Relaxed point defects in BaSr4O5 (I4/m)

Each is one defect in a periodic cell, named by the atoms that it adds and removes. Nearby atoms may have rearranged, and its site needn't be the most stable one. Unless it was free, the lattice is the bulk crystal's, which may come from another functional.

Ba in place of one O atom (Ba6O24Sr20, charge +4), loosely relaxed in r2SCAN:
50
Lattice="0 8.285 -5.2461 8.285 0 -5.2461 -4.1425 -4.1425 -7.8692" pbc="T T T"
Ba 3.258 4.572 -15.134
O 1.817 3.389 -13.497
Sr 2.529 0.984 -13.286
O 5.068 1.526 -13.158
O 3.321 -1.557 -13.136
O 0.127 0.15 -13.075
Sr -0.854 2.494 -13.107
Ba 4.403 3.904 -12.412
Sr 3.273 -0.94 -10.796
O 1.117 -2.715 -10.58
O 0.867 5.721 -10.589
Sr 3.175 6.662 -10.567
O -2.52 -0.925 -10.519
O 5.662 -0.936 -10.529
Ba 0.024 -0.04 -10.535
O 2.68 1.237 -10.533
Sr -3.142 1.4 -10.482
O -0.867 2.592 -10.53
Sr -1.435 5.034 -10.53
O 5.736 7.406 -10.515
Sr 1.578 3.344 -10.376
Sr 6.804 5.018 -10.39
Sr 5.161 1.59 -10.311
O 4.276 4.471 -10.123
O 3.301 -1.804 -8.167
Sr 5.216 6.933 -8.166
O -1.658 4.938 -7.987
O -1.564 -3.297 -7.881
Sr 0.803 -2.515 -7.918
Sr 5.734 -0.96 -7.892
Sr -2.438 -0.874 -7.881
O 0.086 -0.047 -7.893
Sr 2.478 0.79 -7.857
O 5.056 1.452 -7.87
Sr -0.809 2.439 -7.897
O 1.532 3.217 -7.862
O 6.843 5.109 -7.894
O 2.98 6.678 -7.908
Sr 7.464 2.501 -7.835
Sr 0.783 5.721 -7.838
Ba 4.045 3.879 -7.727
O 2.61 0.89 -5.295
Sr 5.045 1.552 -5.26
O -0.881 2.612 -5.262
Sr 1.626 3.275 -5.252
Ba 0.009 0.023 -5.238
O 0.931 5.734 -5.188
Sr 2.471 0.817 -2.662
O -0.011 0.004 -2.599
Ba 0.033 -0.004 -0.168

Ba in place of one O atom (Ba6O24Sr20, charge -2), loosely relaxed in r2SCAN:
50
Lattice="0 8.285 -5.2461 8.285 0 -5.2461 -4.1425 -4.1425 -7.8692" pbc="T T T"
Sr 1.409 3.246 -15.744
Ba 4.129 4.142 -15.73
O 3.222 -1.477 -13.207
Sr 2.511 0.909 -13.173
O -0.028 0.008 -13.094
O 5.034 1.489 -13.042
Sr -0.914 2.544 -13.046
O 1.464 3.252 -13.05
Ba 4.139 4.162 -12.871
O 5.617 7.386 -10.571
O 0.778 -2.557 -10.53
Sr 3.23 -1.424 -10.525
O -2.603 -0.939 -10.505
O 5.725 -0.774 -10.503
Ba -0.013 0.005 -10.5
O 2.581 0.947 -10.494
Sr -3.253 1.43 -10.477
Sr 5 1.662 -10.484
O -0.804 2.567 -10.47
Sr 1.632 3.3 -10.485
Sr -1.437 5.047 -10.505
Sr 6.682 5.041 -10.453
O 0.918 5.716 -10.503
Sr 3.274 6.673 -10.512
O 4.141 4.164 -10.366
O -1.492 -3.241 -7.951
Sr 0.885 -2.533 -7.955
Sr 5.721 -0.892 -7.93
O -0.001 0.004 -7.909
Sr 2.487 0.868 -7.865
O 4.996 1.547 -7.879
Sr -0.903 2.541 -7.904
Sr 7.404 2.491 -7.897
O 1.532 3.262 -7.87
O 6.677 4.925 -7.878
Sr 0.839 5.765 -7.867
O 3.196 6.72 -7.876
O 3.214 -1.47 -7.824
Sr -2.54 -0.898 -7.829
Ba 4.122 4.127 -7.814
O -1.502 5.049 -7.811
Ba -0.007 0.026 -5.322
O 2.583 0.891 -5.262
O -0.88 2.602 -5.255
Sr 1.625 3.283 -5.265
O 0.903 5.623 -5.308
Sr 5.017 1.611 -5.228
O -0.023 -0.009 -2.769
Sr 2.484 0.85 -2.648
Ba -0.026 -0.008 -0.264

Ba in place of one O atom (Ba6O24Sr20, charge +3, atomic moments summing to 0.3 μB), relaxed in r2SCAN:
50
Lattice="0 8.285 -5.2461 8.285 0 -5.2461 -4.1425 -4.1425 -7.8692" pbc="T T T"
Ba 2.196 3.82 -15.268
O 3.315 -1.548 -13.07
O 0.11 0.059 -13.06
Sr 2.563 0.886 -13.114
O 5.041 1.648 -13.124
Sr -0.746 2.531 -13.112
O 1.671 3.354 -12.945
Ba 4.379 4.213 -12.827
Sr 7.116 4.947 -10.709
O 5.751 7.424 -10.611
O 0.887 -2.459 -10.504
Sr 3.38 -1.326 -10.522
O -2.531 -0.855 -10.482
O 5.754 -0.808 -10.512
Ba 0.044 0.063 -10.494
O 2.652 0.99 -10.464
Sr -3.146 1.537 -10.458
Sr 5.056 1.709 -10.452
O -0.843 2.642 -10.48
Sr 1.672 3.369 -10.463
Sr -1.472 5.049 -10.478
O 0.91 5.808 -10.518
O 4.177 4.202 -10.329
Sr 5.012 5.925 -9.031
O 3.234 -1.626 -7.995
Ba -4.033 -4.108 -7.92
O -1.554 -3.229 -7.865
Sr -2.476 -0.803 -7.85
Sr 5.87 -0.825 -7.903
Sr 2.432 0.816 -7.948
O 5.145 1.487 -7.883
Sr -0.781 2.492 -7.924
O -1.433 5.039 -7.887
Sr 0.986 5.819 -7.93
Sr 0.747 -2.407 -7.837
O 0.064 0.01 -7.821
Sr 7.494 2.549 -7.816
O 1.533 3.257 -7.842
O 6.837 5.11 -7.845
O 3.276 6.773 -7.816
Ba 3.975 3.65 -7.575
Sr 3.046 -1.386 -5.58
O 2.65 0.973 -5.346
Ba -0.048 0.121 -5.189
Sr 5.09 1.578 -5.167
O -0.811 2.632 -5.231
Sr 1.703 3.282 -5.153
O 1.042 5.739 -5.219
O 0.091 0.024 -2.564
Sr 2.573 0.866 -2.597

Ba in place of one O atom (Ba6O24Sr20, charge +1, atomic moments summing to 1.6 μB), loosely relaxed in r2SCAN:
50
Lattice="0 8.285 -5.2461 8.285 0 -5.2461 -4.1425 -4.1425 -7.8692" pbc="T T T"
Sr 1.581 3.315 -15.675
O 4.138 4.16 -15.702
O 3.265 -1.522 -13.139
Sr 2.501 0.836 -13.125
O 4.997 1.628 -13.121
Sr -0.762 2.122 -13.086
O 1.503 3.282 -13.109
Ba 4.133 4.101 -13.088
Sr 3.36 -1.641 -10.575
O -2.584 -0.844 -10.552
Sr -3.321 1.688 -10.551
O 0.913 -2.583 -10.508
O 5.692 -0.848 -10.473
O 2.58 0.886 -10.523
Sr 4.966 1.649 -10.467
O -0.882 2.569 -10.47
Sr 1.582 3.312 -10.505
O 4.139 4.147 -10.492
Sr 6.633 4.94 -10.472
O 0.896 5.71 -10.51
Sr 3.322 6.613 -10.474
O 5.633 7.389 -10.489
Ba 7.996 8.193 -10.486
Ba -0.002 -0.072 -10.448
Sr -1.657 4.964 -10.168
Ba -1.517 -3.332 -7.874
Sr 1.204 -2.364 -7.877
O 3.367 -1.516 -7.873
Sr 5.762 -0.804 -7.87
Sr -2.617 -0.596 -7.91
O 0.064 0.02 -7.874
Sr 2.536 0.89 -7.903
O 5.036 1.574 -7.871
Sr 7.481 2.493 -7.862
O 1.565 3.282 -7.875
Ba 4.158 4.12 -7.907
O 6.716 5.038 -7.859
O 3.27 6.722 -7.863
Sr -0.795 2.491 -7.844
O -1.558 5.017 -7.79
Sr 0.874 5.817 -7.817
Ba -0.07 -0.059 -5.287
O 2.576 0.865 -5.334
Sr 4.981 1.658 -5.282
O -0.889 2.567 -5.26
Sr 1.572 3.27 -5.289
O 4.156 4.037 -5.252
O 0.88 5.665 -5.254
Sr 2.466 0.835 -2.957
O 0.019 -0.007 -2.648

Ba in place of one O atom (Ba6O24Sr20, charge -1, atomic moments summing to 0.5 μB), loosely relaxed in r2SCAN:
50
Lattice="0 8.285 -5.2461 8.285 0 -5.2461 -4.1425 -4.1425 -7.8692" pbc="T T T"
Sr 1.373 3.232 -15.733
Ba 4.128 4.147 -15.727
O 3.213 -1.478 -13.216
Sr 2.515 0.915 -13.175
O -0.029 0.007 -13.093
O 5.045 1.488 -13.032
Sr -0.92 2.541 -13.049
O 1.461 3.249 -13.039
Ba 4.137 4.156 -12.86
O 5.622 7.382 -10.56
O 0.844 -2.57 -10.537
Sr 3.216 -1.383 -10.537
O -2.597 -0.941 -10.503
O 5.698 -0.848 -10.496
Ba -0.014 0.005 -10.503
O 2.572 0.951 -10.497
Sr -3.242 1.393 -10.463
Sr 5.002 1.659 -10.476
O -0.871 2.58 -10.467
Sr 1.632 3.298 -10.475
Sr 6.682 5.041 -10.461
Sr -1.401 5.063 -10.515
O 0.922 5.716 -10.506
Sr 3.273 6.674 -10.515
O 4.129 4.141 -10.363
O -1.488 -3.241 -7.961
Sr 0.893 -2.532 -7.954
Sr 5.72 -0.89 -7.918
O 0.001 0.002 -7.912
Sr 2.488 0.868 -7.858
O 5.006 1.553 -7.882
Sr -0.899 2.543 -7.894
Sr 7.4 2.493 -7.902
O 1.54 3.266 -7.872
O 6.703 5.001 -7.884
Sr 0.841 5.763 -7.864
O 3.192 6.721 -7.874
O 3.224 -1.474 -7.83
Sr -2.542 -0.906 -7.827
Ba 4.126 4.118 -7.813
O -1.507 5.054 -7.82
Ba -0.01 0.034 -5.324
O 2.575 0.887 -5.261
O -0.889 2.599 -5.251
Sr 1.627 3.284 -5.274
O 0.892 5.625 -5.301
Sr 5.014 1.609 -5.24
O -0.012 0.012 -2.774
Sr 2.484 0.854 -2.658
Ba -0.022 -0.005 -0.277

Sr in place of one O atom (Ba5O24Sr21, charge +2), relaxed in r2SCAN:
50
Lattice="0 8.285 -5.2461 8.285 0 -5.2461 -4.1425 -4.1425 -7.8692" pbc="T T T"
Sr 2.459 4.914 -14.444
Sr 2.494 0.937 -13.259
O 3.28 -1.502 -13.218
O 0.035 0.037 -13.133
O 5.036 1.46 -13.132
Sr -0.822 2.502 -13.123
O 1.573 3.296 -13.074
Ba 4.639 3.884 -12.8
Sr 3.447 -1.242 -10.836
O 0.862 -2.649 -10.656
O 5.776 -0.833 -10.569
Sr 3.238 6.609 -10.618
O 5.674 7.341 -10.638
O -2.536 -0.907 -10.541
Ba 0.058 -0.025 -10.546
O 2.622 0.979 -10.54
Sr -3.234 1.534 -10.515
O -0.874 2.575 -10.494
Sr 1.659 3.319 -10.509
Sr 6.823 4.965 -10.5
Sr 5.062 1.627 -10.418
O 4.107 4.236 -10.424
Sr -1.608 4.97 -10.41
O 0.82 5.738 -10.434
Sr 5.507 7.067 -8.285
Sr -2.494 -0.828 -7.964
O -1.621 -3.292 -7.87
O 3.203 -1.609 -7.914
Sr 5.793 -0.88 -7.902
O 0.003 0.019 -7.872
Sr 2.527 0.807 -7.895
O 5.042 1.5 -7.919
Sr -0.691 2.429 -7.915
Sr 7.475 2.497 -7.871
O 1.602 3.222 -7.875
Ba 4.118 4.007 -7.866
O -1.457 5.023 -7.876
O 6.736 4.973 -7.949
Sr 0.892 5.76 -7.878
O 3.211 6.686 -7.898
Sr 0.489 -2.302 -7.523
O 2.603 0.865 -5.303
Sr 5.003 1.595 -5.313
O -0.899 2.602 -5.323
Sr 1.709 3.303 -5.26
Ba 0.022 8.269 -5.278
Ba 0.014 0.107 -5.162
O 0.92 5.71 -5.225
Sr 2.527 0.817 -2.653
O -0.003 0.023 -2.594

Sr in place of one O atom (Ba5O24Sr21, charge +4), relaxed in r2SCAN:
50
Lattice="0 8.285 -5.2461 8.285 0 -5.2461 -4.1425 -4.1425 -7.8692" pbc="T T T"
Sr 2.973 4.718 -14.864
O 1.771 3.412 -13.406
Sr 2.524 0.98 -13.287
O 3.303 -1.535 -13.172
O 5.072 1.498 -13.172
O 0.093 0.107 -13.081
Sr -0.843 2.497 -13.115
Ba 4.531 3.893 -12.542
Sr 3.313 -1.017 -10.823
O 1.09 -2.717 -10.585
O 2.647 1.145 -10.552
O 0.846 5.724 -10.563
Sr 3.197 6.626 -10.606
O 5.701 7.381 -10.557
O -2.519 -0.928 -10.533
O 5.683 -0.944 -10.531
Ba 0.049 -0.042 -10.526
Sr -3.141 1.405 -10.492
O -0.858 2.582 -10.53
Sr -1.449 5.018 -10.49
Sr 1.638 3.339 -10.444
Sr 6.815 5.008 -10.42
Sr 5.128 1.605 -10.338
O 4.216 4.328 -10.252
Sr 5.281 7.018 -8.194
O 3.273 -1.791 -8.138
O -1.571 4.974 -7.971
O -1.583 -3.302 -7.869
Sr -2.449 -0.868 -7.895
Sr 5.76 -0.939 -7.889
O 0.065 -0.037 -7.855
Sr 2.494 0.789 -7.867
O 5.053 1.465 -7.887
Sr -0.748 2.42 -7.904
O 1.578 3.211 -7.886
O 6.828 5.133 -7.914
O 3.058 6.664 -7.941
Sr 0.712 -2.454 -7.82
Sr 7.469 2.497 -7.837
Ba 4.082 3.935 -7.771
Sr 0.827 5.73 -7.839
O 2.603 0.861 -5.293
Sr 5.02 1.57 -5.286
O -0.886 2.609 -5.281
Sr 1.669 3.278 -5.263
Ba 0.01 0.043 -5.191
O 0.93 5.732 -5.197
Sr 2.474 0.808 -2.643
O 0.003 0.005 -2.518
Ba 0.011 0.005 -0.071

Sr in place of one O atom (Ba5O24Sr21, charge -2), loosely relaxed in r2SCAN:
50
Lattice="0 8.285 -5.2461 8.285 0 -5.2461 -4.1425 -4.1425 -7.8692" pbc="T T T"
Sr 1.48 3.258 -15.738
Sr 4.147 4.136 -15.739
O 3.248 -1.497 -13.179
Sr 2.522 0.887 -13.157
O 5.043 1.493 -13.06
Sr -0.881 2.524 -13.057
O 1.494 3.252 -13.064
Ba 4.157 4.148 -12.962
O 0.825 -2.571 -10.519
Sr 3.26 -1.485 -10.512
O -2.589 -0.908 -10.503
O 5.728 -0.814 -10.493
Ba 0.005 0 -10.497
O 2.599 0.9 -10.488
Sr -3.252 1.475 -10.482
Sr 5.002 1.651 -10.496
O -0.82 2.569 -10.472
Sr 1.648 3.287 -10.495
Sr -1.473 5.026 -10.502
Sr 6.687 5.018 -10.469
O 0.899 5.694 -10.491
Sr 3.289 6.654 -10.516
O 5.639 7.383 -10.54
O 4.149 4.148 -10.442
O -1.486 -3.256 -7.929
Sr 0.89 -2.528 -7.932
Sr 5.748 -0.884 -7.9
O 0.015 -0.001 -7.882
Sr 2.502 0.852 -7.86
O 5.013 1.549 -7.881
Sr -0.875 2.523 -7.892
Sr 7.432 2.49 -7.873
O 1.554 3.261 -7.874
O 6.706 4.954 -7.875
Sr 0.86 5.771 -7.853
O 3.252 6.726 -7.877
O 3.243 -1.495 -7.833
Sr -2.516 -0.892 -7.832
Ba 4.142 4.129 -7.847
O -1.489 5.038 -7.83
Ba 0.009 0.007 -5.277
Sr 1.645 3.289 -5.262
O 0.907 5.635 -5.29
O 2.596 0.88 -5.249
Sr 5.026 1.614 -5.229
O -0.864 2.587 -5.242
O 4.133 4.137 -5.243
O -0.002 -0.009 -2.683
Sr 2.5 0.845 -2.629
Ba -0.007 -0.007 -0.164

Sr in place of one O atom (Ba5O24Sr21, charge -4), relaxed in r2SCAN:
50
Lattice="0 8.285 -5.2461 8.285 0 -5.2461 -4.1425 -4.1425 -7.8692" pbc="T T T"
Sr 1.385 3.237 -15.741
Sr 4.144 4.142 -15.742
O 3.239 -1.454 -13.235
Sr 2.528 0.924 -13.189
O -0.013 -0.009 -13.095
O 5.052 1.45 -13.003
Sr -0.909 2.531 -13.015
O 1.457 3.256 -13.03
Ba 4.163 4.163 -12.919
O 5.622 7.378 -10.59
O 0.75 -2.552 -10.537
Sr 3.249 -1.377 -10.533
O -2.579 -0.993 -10.517
O 5.756 -0.71 -10.492
Ba 0.004 0.003 -10.497
O 2.589 0.984 -10.475
Sr -3.24 1.368 -10.459
Sr 5.017 1.688 -10.489
O -0.745 2.554 -10.452
Sr 1.67 3.308 -10.498
Sr -1.381 5.047 -10.499
O 0.963 5.723 -10.494
Sr 3.293 6.666 -10.527
O 4.168 4.179 -10.383
Sr 6.698 5.029 -10.448
O -1.447 -3.26 -7.966
Sr 0.919 -2.537 -7.973
Sr 5.739 -0.896 -7.921
O 0.02 0 -7.899
Sr 2.5 0.87 -7.862
O 4.998 1.547 -7.88
Sr -0.898 2.534 -7.903
Sr 7.417 2.454 -7.879
O 1.544 3.263 -7.863
O 6.679 4.851 -7.876
O 3.187 6.694 -7.873
O 3.227 -1.448 -7.818
Sr -2.522 -0.93 -7.802
Ba 4.131 4.115 -7.811
O -1.471 5.041 -7.78
Sr 0.854 5.761 -7.841
Ba 0.022 0.019 -5.312
O 2.606 0.878 -5.261
Sr 1.646 3.271 -5.262
O 0.923 5.59 -5.307
Sr 5.049 1.601 -5.217
O -0.848 2.586 -5.241
O -0.02 -0.041 -2.74
Sr 2.48 0.823 -2.629
Ba -0.014 -0.02 -0.203

Sr in place of one O atom (Ba5O24Sr21, charge +3, atomic moments summing to 0.3 μB), loosely relaxed in r2SCAN:
50
Lattice="0 8.285 -5.2461 8.285 0 -5.2461 -4.1425 -4.1425 -7.8692" pbc="T T T"
Sr 2.654 4.835 -14.58
Sr 2.513 0.934 -13.268
O 3.294 -1.525 -13.202
O 5.062 1.466 -13.156
O 1.635 3.331 -13.188
O 0.06 0.058 -13.119
Sr -0.826 2.499 -13.108
Ba 4.646 3.88 -12.7
Sr 3.418 -1.151 -10.839
O 0.937 -2.687 -10.613
O 2.643 1.024 -10.551
Sr 3.224 6.607 -10.634
O 5.687 7.362 -10.608
O -2.514 -0.906 -10.541
O 5.752 -0.877 -10.541
Ba 0.07 -0.039 -10.546
Sr -3.183 1.491 -10.515
O -0.841 2.561 -10.502
Sr 1.666 3.316 -10.52
Sr 6.845 4.985 -10.47
O 0.821 5.723 -10.506
Sr 5.105 1.622 -10.382
O 4.173 4.248 -10.376
Sr -1.545 4.973 -10.437
Sr 5.41 7.047 -8.266
O 3.243 -1.671 -7.994
O -1.605 -3.294 -7.864
Sr 5.806 -0.906 -7.892
Sr -2.468 -0.848 -7.939
O 0.031 -0.019 -7.865
Sr 2.524 0.787 -7.884
O 5.064 1.481 -7.905
Sr -0.685 2.413 -7.914
Sr 7.49 2.505 -7.861
O 1.611 3.207 -7.897
O -1.473 5.012 -7.903
O 6.781 5.045 -7.924
Sr 0.885 5.744 -7.876
O 3.168 6.665 -7.931
Ba 4.115 3.969 -7.835
Sr 0.577 -2.381 -7.656
O 2.613 0.862 -5.304
Sr 5.01 1.584 -5.302
O -0.884 2.608 -5.318
Sr 1.708 3.297 -5.268
Ba 0.028 8.275 -5.263
Ba 0.024 0.08 -5.167
O 0.937 5.717 -5.221
Sr 2.515 0.807 -2.655
O 0.022 0.012 -2.548

Sr in place of one O atom (Ba5O24Sr21, charge -1, atomic moments summing to 0.5 μB), relaxed in r2SCAN:
50
Lattice="0 8.285 -5.2461 8.285 0 -5.2461 -4.1425 -4.1425 -7.8692" pbc="T T T"
Sr 1.432 3.245 -15.723
Sr 4.146 4.141 -15.743
O 3.24 -1.502 -13.181
Sr 2.523 0.89 -13.171
O -0.009 0 -13.105
O 5.053 1.497 -13.057
Sr -0.895 2.531 -13.052
O 1.491 3.244 -13.054
Ba 4.147 4.144 -12.936
O 0.873 -2.576 -10.528
Sr 3.245 -1.435 -10.523
O -2.585 -0.911 -10.495
O 5.708 -0.874 -10.483
Ba 0.004 -0.003 -10.495
O 2.592 0.908 -10.498
Sr -3.239 1.431 -10.467
Sr 5.01 1.646 -10.488
O -0.866 2.57 -10.464
Sr 1.648 3.289 -10.484
Sr -1.423 5.034 -10.515
Sr 6.684 5.024 -10.476
O 0.909 5.698 -10.495
Sr 3.297 6.655 -10.517
O 5.648 7.382 -10.53
O 4.137 4.125 -10.427
O -1.484 -3.249 -7.938
Sr 0.901 -2.535 -7.941
Sr 5.75 -0.885 -7.893
O 0.017 -0.004 -7.886
Sr 2.503 0.851 -7.858
O 5.018 1.554 -7.882
Sr -0.868 2.528 -7.884
Sr 7.426 2.489 -7.881
O 1.566 3.264 -7.871
O 6.726 5.009 -7.887
Sr 0.854 5.766 -7.852
O 3.241 6.727 -7.874
O 3.255 -1.494 -7.834
Sr -2.515 -0.895 -7.822
Ba 4.145 4.12 -7.837
O -1.499 5.042 -7.839
Ba 0.003 0.02 -5.286
O 2.585 0.872 -5.251
Sr 1.647 3.286 -5.265
O 0.894 5.631 -5.288
Sr 5.018 1.61 -5.239
O -0.869 2.586 -5.241
O 0.012 0.009 -2.696
Sr 2.501 0.851 -2.637
Ba 0.003 -0.006 -0.187

Sr in place of one O atom (Ba5O24Sr21, charge -3, atomic moments summing to 0.4 μB), loosely relaxed in r2SCAN:
50
Lattice="0 8.285 -5.2461 8.285 0 -5.2461 -4.1425 -4.1425 -7.8692" pbc="T T T"
Sr 1.429 3.246 -15.742
Sr 4.146 4.143 -15.724
O 3.238 -1.472 -13.206
Sr 2.529 0.911 -13.179
O -0.011 -0.003 -13.1
O 5.054 1.468 -13.032
Sr -0.904 2.535 -13.035
O 1.47 3.248 -13.047
Ba 4.159 4.155 -12.942
O 5.627 7.384 -10.569
O 0.775 -2.557 -10.528
Sr 3.25 -1.42 -10.521
O -2.582 -0.958 -10.504
O 5.745 -0.756 -10.496
Ba 0.004 -0.002 -10.497
O 2.59 0.954 -10.488
Sr -3.243 1.417 -10.472
Sr 5.011 1.671 -10.491
O -0.768 2.552 -10.464
Sr 1.663 3.304 -10.497
Sr -1.421 5.033 -10.497
Sr 6.692 5.03 -10.452
O 0.936 5.715 -10.497
Sr 3.293 6.657 -10.519
O 4.16 4.166 -10.399
Sr 0.912 -2.539 -7.957
O -1.462 -3.252 -7.945
Sr 5.743 -0.893 -7.916
O 0.019 -0.002 -7.895
Sr 2.505 0.865 -7.864
O 5.006 1.548 -7.878
Sr -0.887 2.533 -7.905
Sr 7.425 2.464 -7.877
O 1.55 3.259 -7.863
O 6.69 4.891 -7.873
O 3.213 6.708 -7.872
O 3.231 -1.465 -7.818
Sr -2.522 -0.915 -7.813
Ba 4.138 4.123 -7.825
O -1.478 5.038 -7.8
Sr 0.856 5.766 -7.85
Ba 0.012 0.015 -5.302
O 2.599 0.88 -5.259
Sr 1.643 3.273 -5.258
O 0.919 5.602 -5.304
Sr 5.038 1.604 -5.217
O -0.857 2.589 -5.244
O -0.011 -0.03 -2.731
Sr 2.485 0.834 -2.626
Ba -0.009 -0.016 -0.188
